Relaxed structures: P21/m PbTi3O7(001) on Fd-3m C(111)

2 cells of PbTi3O7(001) on 9 of C(111), with [1-10] along [10-1]; the film is strained by −0.7% and −0.9% in the plane and +0.9% along its normal. The learned potential PET-MAD placed the film on the substrate, for up to three pairs of terminations. DFT then relaxed up to 6 Å on each side of the interface, with the rest of the substrate held and the rest of the film rigid, and the same atoms of each slab alone.

The interface (126 C, 9 H, 56 O, 8 Pb and 24 Ti atoms), relaxed in r2SCAN+rVV10:
223
Lattice="7.5494 0 0 -3.7747 6.5379 0 0 0 50.4" pbc="T T F"
H 1.26 0.726 7.322
H 3.776 0.726 7.322
H 6.293 0.726 7.322
H 0.002 2.905 7.322
H 2.518 2.905 7.322
H 5.035 2.905 7.322
H -1.257 5.085 7.322
H 1.26 5.085 7.322
H 3.776 5.085 7.322
C 1.259 0.726 8.422
C 3.775 0.726 8.422
C 6.292 0.726 8.422
C 0 2.905 8.422
C 2.517 2.905 8.422
C 5.033 2.905 8.422
C -1.258 5.085 8.422
C 1.259 5.085 8.422
C 3.775 5.085 8.422
C 0.001 1.452 8.906
C 2.517 1.452 8.906
C 5.034 1.452 8.906
C -1.258 3.631 8.906
C 1.259 3.631 8.906
C 3.775 3.631 8.906
C -2.516 5.811 8.906
C 0.001 5.811 8.906
C 2.517 5.811 8.906
C 0 1.452 10.448
C 2.517 1.452 10.448
C 5.033 1.452 10.448
C -1.258 3.632 10.448
C 1.258 3.632 10.448
C 3.775 3.632 10.448
C -2.516 5.811 10.448
C 0 5.811 10.448
C 2.517 5.811 10.448
C 0 0 10.961
C 2.517 0 10.961
C 5.033 0 10.961
C -1.258 2.179 10.961
C 1.259 2.179 10.961
C 3.775 2.179 10.961
C -2.516 4.358 10.961
C 0 4.358 10.961
C 2.517 4.358 10.961
C 0 0 12.498
C 2.517 0 12.498
C 5.033 0 12.498
C -1.258 2.179 12.498
C 1.258 2.179 12.498
C 3.775 2.179 12.498
C -2.517 4.359 12.498
C 0 4.359 12.498
C 2.516 4.359 12.498
C 1.258 0.726 13.012
C 3.775 0.726 13.012
C 6.291 0.726 13.012
C 0 2.906 13.012
C 2.516 2.906 13.012
C 5.033 2.906 13.012
C -1.258 5.085 13.012
C 1.258 5.085 13.012
C 3.775 5.085 13.012
C 1.258 0.726 14.553
C 3.775 0.726 14.553
C 6.291 0.726 14.553
C 0 2.906 14.553
C 2.516 2.906 14.553
C 5.033 2.906 14.553
C -1.258 5.085 14.553
C 1.258 5.085 14.553
C 3.775 5.085 14.553
C 0 1.453 15.067
C 2.517 1.453 15.067
C 5.033 1.453 15.067
C -1.258 3.632 15.067
C 1.258 3.632 15.067
C 3.775 3.632 15.067
C -2.517 5.811 15.067
C 0 5.811 15.067
C 2.517 5.811 15.067
C 0 1.453 16.608
C 2.517 1.453 16.608
C 5.033 1.453 16.608
C -1.258 3.632 16.608
C 1.258 3.632 16.608
C 3.775 3.632 16.608
C -2.517 5.811 16.608
C 0 5.811 16.608
C 2.517 5.811 16.608
C 0 0 17.121
C 2.517 0 17.121
C 5.033 0 17.121
C -1.258 2.179 17.121
C 1.258 2.179 17.121
C 3.775 2.179 17.121
C -2.517 4.359 17.121
C 0 4.359 17.121
C 2.516 4.359 17.121
C 0 0.003 18.661
C 2.521 0 18.667
C 5.029 0.001 18.675
C 1.257 2.178 18.663
C 3.777 2.182 18.668
C 6.289 2.173 18.665
C -2.517 4.36 18.665
C -0.006 4.354 18.683
C 2.519 4.358 18.673
C 1.268 0.73 19.158
C 3.776 0.736 19.179
C 6.285 0.721 19.188
C -0.003 2.891 19.17
C 2.515 2.906 19.159
C 5.036 2.905 19.159
C -1.262 5.088 19.185
C 1.254 5.08 19.16
C 3.777 5.09 19.167
C 1.254 0.717 20.683
C 5.026 2.925 20.702
C 3.782 5.071 20.725
C 3.782 0.716 20.775
C 6.299 0.72 20.753
C 0.005 2.876 20.788
C 2.52 2.912 20.841
C -1.269 5.091 20.825
C 1.239 5.068 20.807
C 1.253 3.615 21.058
C 3.784 3.628 21.146
C -0.001 5.809 21.123
C 0.022 1.39 21.239
C 5.037 1.492 21.246
C -1.268 3.619 21.238
C -2.547 5.845 21.222
C 2.529 5.791 21.24
C 2.501 1.417 21.261
O 5.078 1.71 22.648
O 2.401 1.271 22.718
O 2.707 5.797 22.656
Ti 0.669 0.139 23.184
Ti -1.155 3.281 23.308
O 0.449 4.245 23.338
O -2.171 4.912 23.742
O -0.129 1.744 23.961
Ti 3.727 1.784 24.085
Ti 1.752 5.025 24.21
O 2.924 3.503 24.59
O 4.735 0.186 24.696
O 5.322 2.706 25.002
O 3.521 6.044 25.092
Ti 4.665 4.537 25.514
Ti 6.587 1.246 25.617
O 2.905 1.331 25.869
O 1.153 4.635 26.077
O -1.498 5.247 26.344
O 0.319 2.055 26.49
Ti 2.059 2.983 26.533
Ti 0.133 6.255 26.522
O 3.73 3.898 27.134
O 5.551 0.723 27.169
O 1.794 2.844 28.331
O -0.093 6.113 28.331
Pb 1.264 0.351 28.594
Pb -0.623 3.62 28.594
Ti 5.304 0.491 29.116
Ti 3.417 3.76 29.116
O 4.153 2.029 29.418
O 2.265 5.298 29.418
O -0.733 1.408 29.628
O -2.621 4.677 29.628
O 1.975 0.74 30.787
O 0.088 4.009 30.787
O 4.633 0.122 30.996
O 2.745 3.391 30.996
Ti 3.483 1.665 31.295
Ti 1.596 4.934 31.295
Pb -0.027 1.804 31.823
Pb -1.914 5.073 31.823
O 5.109 2.573 32.085
O 3.222 5.842 32.085
O 3.163 1.459 33.264
O 1.276 4.728 33.264
Ti 4.871 2.414 33.886
Ti 2.983 5.684 33.886
O 0.876 0.098 34.159
O -1.011 3.367 34.159
O 5.754 0.757 34.309
O 3.867 4.026 34.309
Ti 2.236 0.948 34.866
Ti 0.349 4.217 34.866
O 1.522 2.699 35.346
O -0.365 5.968 35.346
O 4.067 1.964 35.78
O 2.179 5.233 35.78
Ti 5.239 0.446 36.255
Ti 3.352 3.714 36.255
O 1.722 0.637 36.813
O -0.166 3.906 36.813
O 6.605 1.29 36.96
O 4.718 4.559 36.96
Ti 0.712 2.249 37.235
Ti -1.175 5.519 37.235
O 2.441 3.216 37.856
O 0.554 6.485 37.856
O 0.49 2.109 39.028
O -1.398 5.378 39.028
Pb 5.676 2.916 39.647
Pb 3.788 6.185 39.647
Ti 2.12 3.038 39.756
Ti 0.233 6.307 39.756
O 2.879 1.301 40.038
O 0.991 4.57 40.038
O 5.503 0.642 40.51
O 3.616 3.911 40.51
O 1.414 2.633 41.541
O -0.474 5.902 41.541
Ti 2.228 0.924 41.868
O -1.254 3.266 41.929
Ti 0.34 4.193 41.868
O -3.141 6.535 41.929
Pb 5.674 0.756 42.813
Pb 3.787 4.025 42.813
O 3.393 1.596 43.069
O 1.506 4.865 43.069

The strained slab of P21/m PbTi3O7(001) alone (56 O, 8 Pb and 24 Ti atoms), relaxed in r2SCAN+rVV10:
88
Lattice="7.5494 0 0 -3.7747 6.5379 0 0 0 33.6" pbc="T T F"
O 4.698 2.306 6.617
O 2.811 5.575 6.618
O 2.156 0.838 7.106
O 0.268 4.107 7.106
Ti -1.428 3.128 7.347
Ti -3.315 6.397 7.348
O -0.42 1.531 7.669
O -2.307 4.8 7.669
Ti 3.502 1.616 7.916
Ti 1.614 4.885 7.916
O 4.722 0.142 8.518
O 2.835 3.411 8.518
O 5.459 2.746 9.106
O 3.573 6.015 9.107
Ti 6.533 1.186 9.549
Ti 4.646 4.455 9.549
O 2.991 1.322 9.915
O 1.105 4.591 9.915
O 0.361 1.985 10.27
O -1.525 5.253 10.27
Ti 2.025 2.943 10.409
Ti 0.138 6.212 10.409
O 5.59 0.638 11.073
O 3.702 3.907 11.073
O 1.781 2.803 12.238
O -0.106 6.072 12.238
Pb 1.251 0.31 12.501
Pb -0.636 3.579 12.501
Ti 5.291 0.45 13.022
Ti 3.404 3.719 13.022
O 4.14 1.987 13.325
O 2.252 5.256 13.325
O -0.746 1.367 13.535
O -2.634 4.636 13.535
O 1.962 0.699 14.694
O 0.075 3.967 14.694
O 4.62 0.08 14.903
O 2.732 3.349 14.903
Ti 3.47 1.623 15.201
Ti 1.583 4.892 15.201
Pb -0.04 1.763 15.73
Pb -1.927 5.032 15.73
O 5.096 2.531 15.992
O 3.209 5.801 15.992
O 3.15 1.418 17.171
O 1.263 4.687 17.171
Ti 4.858 2.373 17.793
Ti 2.97 5.642 17.793
O 0.863 0.056 18.066
O -1.024 3.325 18.066
O 5.741 0.715 18.216
O 3.854 3.984 18.216
Ti 2.223 0.906 18.773
Ti 0.336 4.176 18.773
O 1.509 2.658 19.252
O -0.378 5.927 19.252
O 4.054 1.922 19.687
O 2.167 5.191 19.687
Ti 5.226 0.404 20.162
Ti 3.339 3.673 20.162
O 1.709 0.596 20.72
O -0.179 3.865 20.72
O 6.593 1.248 20.867
O 4.705 4.517 20.867
Ti 0.699 2.208 21.142
Ti -1.188 5.477 21.142
O 2.428 3.175 21.763
O 0.541 6.444 21.763
O 0.477 2.068 22.935
O -1.411 5.337 22.935
Pb 5.662 2.875 23.554
Pb 3.775 6.144 23.554
Ti 2.107 2.997 23.663
Ti 0.219 6.266 23.663
O 2.866 1.259 23.945
O 0.979 4.528 23.945
O 5.49 0.6 24.417
O 3.603 3.869 24.417
O 1.401 2.591 25.448
O -0.487 5.86 25.448
Ti 2.215 0.883 25.775
O -1.267 3.225 25.836
Ti 0.327 4.152 25.775
O -3.154 6.494 25.836
Pb 5.661 0.715 26.72
Pb 3.774 3.984 26.72
O 3.38 1.554 26.975
O 1.493 4.823 26.975

The strained slab of P21/m PbTi3O7(001) alone (56 O, 8 Pb and 24 Ti atoms), relaxed in r2SCAN+rVV10:
88
Lattice="7.5494 0 0 -3.7747 6.5379 0 0 0 33.6" pbc="T T F"
O 2.513 0.736 6.644
O 4.4 4.005 6.644
Pb 2.104 3.136 6.879
Pb -3.558 6.405 6.879
Ti 3.699 0.05 7.825
O -0.354 2.394 7.764
Ti 5.587 3.318 7.825
O 1.533 5.662 7.764
O 4.523 1.754 8.144
O -1.139 5.023 8.144
O 2.316 3.023 9.177
O -3.346 6.292 9.177
O 3.057 0.42 9.649
O 4.944 3.689 9.649
Ti 3.818 2.164 9.933
Ti -1.844 5.433 9.933
Pb 0.248 2.042 10.048
Pb 2.135 5.311 10.048
O 5.436 1.218 10.656
O -0.226 4.487 10.656
O 3.502 2.351 11.831
O -2.159 5.62 11.831
Ti 5.2 1.345 12.457
Ti -0.462 4.614 12.457
O 6.858 0.377 12.73
O 1.196 3.646 12.73
O -1.456 3.02 12.88
O 0.431 6.289 12.88
Ti 2.612 2.893 13.436
Ti -3.05 6.162 13.436
O 1.885 1.118 13.916
O 3.772 4.387 13.916
O 4.408 1.816 14.351
O -1.254 5.085 14.351
Ti 3.679 0.041 14.825
Ti 5.566 3.31 14.825
O 2.086 3.183 15.383
O -3.576 6.452 15.383
O -0.569 2.549 15.531
O 1.318 5.818 15.531
Ti 1.09 1.595 15.806
Ti 2.978 4.864 15.806
O 2.778 0.588 16.43
O 4.665 3.857 16.43
O 0.835 1.712 17.608
O 2.722 4.981 17.608
Pb 5.96 0.925 17.871
Pb 0.298 4.194 17.871
Ti 2.439 0.765 18.393
Ti 4.327 4.034 18.393
O 3.195 2.531 18.695
O -2.467 5.8 18.695
O -1.672 3.183 18.906
O 0.215 6.452 18.906
O 6.653 0.503 20.064
O 0.991 3.772 20.064
O 1.784 1.161 20.273
O 3.671 4.43 20.273
Ti 2.546 2.928 20.572
Ti -3.116 6.197 20.572
Pb -0.976 2.769 21.1
Pb 0.911 6.038 21.1
O 4.145 1.974 21.362
O -1.517 5.243 21.362
O 2.242 3.088 22.518
O -3.42 6.357 22.518
Ti 3.917 2.11 23.189
Ti -1.745 5.379 23.189
O 5.58 1.154 23.308
O -0.082 4.423 23.308
O 2.953 0.493 23.683
O 4.84 3.762 23.683
Ti 6.957 0.364 24.039
Ti 1.295 3.633 24.039
O 0.478 1.925 24.472
O 2.365 5.194 24.472
O 3.109 2.583 25.086
O -2.553 5.852 25.086
Ti 2.43 0.797 25.685
Ti 4.318 4.066 25.685
O 6.34 0.719 25.904
O 0.678 3.988 25.904
Ti -0.201 2.32 26.224
Ti 1.687 5.589 26.224
O 3.779 0.015 26.505
O -1.883 3.284 26.505
O 1.215 1.496 26.971
O 3.103 4.765 26.971
